Relaxed structures: P63/mmc Ta2AlC(0001) on P63/mmc Os(0001)

3 cells of Ta2AlC(0001) on 4 of Os(0001), with [01-10] along [11-20]; the film is strained by +2.7% and +2.7% in the plane and −2.0% along its normal. The learned potential PET-MAD placed the film on the substrate, for up to three pairs of terminations. DFT then relaxed up to 6 Å on each side of the interface, with the rest of the substrate held and the rest of the film rigid, and the same atoms of each slab alone.

The interface (6 Al, 6 C, 24 Os and 12 Ta atoms), relaxed in r2SCAN+rVV10:
48
Lattice="5.4569 0 0 -2.7285 4.7258 0 0 0 38.4" pbc="T T F"
Os 0.003 1.578 6.939
Os 2.732 1.578 6.939
Os -1.361 3.941 6.939
Os 1.368 3.941 6.939
Os 1.367 0.789 9.026
Os 4.096 0.789 9.026
Os 0.003 3.152 9.026
Os 2.731 3.152 9.026
Os 0.001 1.576 11.206
Os 2.729 1.576 11.206
Os -1.364 3.938 11.206
Os 1.365 3.938 11.206
Os 1.351 0.788 13.379
Os 4.079 0.808 13.379
Os -0.016 3.163 13.394
Os 2.697 3.16 13.381
Os 0.027 1.578 15.513
Os 2.72 1.581 15.52
Os -1.393 3.912 15.513
Os 1.342 3.977 15.515
Os 1.435 0.699 17.655
Os 4.125 0.927 17.66
Os 2.597 3.127 17.66
Os -0.011 3.158 17.65
Ta 0.87 1.632 19.996
Ta -1.75 3.16 19.993
Ta 0.888 4.667 19.99
C 0.004 0.001 21.202
C 2.728 1.576 21.187
C 0.001 3.15 21.298
Ta 1.813 0.01 22.452
Ta 4.538 1.559 22.456
Ta 1.834 3.148 22.452
Al 3.639 0 24.644
Al 0.91 1.576 24.644
Al -1.818 3.151 24.644
Ta 1.819 0 26.835
Ta -0.909 1.575 26.835
Ta 1.819 3.151 26.835
C 2.73 1.574 28.062
C 0.001 3.149 28.062
C -2.727 4.725 28.062
Ta 0.909 1.574 29.279
Ta 3.638 3.149 29.279
Ta 0.909 4.724 29.279
Al -0.9 1.572 31.463
Al 1.829 3.147 31.463
Al -0.9 4.723 31.463

The strained slab of P63/mmc Ta2AlC(0001) alone (6 Al, 6 C and 12 Ta atoms), relaxed in r2SCAN+rVV10:
24
Lattice="5.4569 0 0 -2.7285 4.7258 0 0 0 25.6" pbc="T T F"
Ta 0.908 1.563 7.105
Ta 3.636 3.139 7.105
Ta 0.908 4.714 7.105
C 2.729 1.567 8.252
C 0.001 3.143 8.252
C 2.729 4.718 8.252
Ta 4.549 1.57 9.492
Ta 1.821 3.145 9.492
Ta -0.908 4.72 9.492
Al 0.911 1.571 11.7
Al 3.639 3.146 11.7
Al 0.911 4.721 11.7
Ta 4.548 1.57 13.892
Ta 1.819 3.145 13.892
Ta -0.909 4.721 13.892
C 2.73 1.569 15.118
C 0.002 3.144 15.118
C 2.73 4.72 15.118
Ta 0.91 1.569 16.335
Ta 3.638 3.144 16.335
Ta 0.91 4.719 16.335
Al -0.899 1.567 18.52
Al 1.829 3.142 18.52
Al -0.899 4.718 18.52
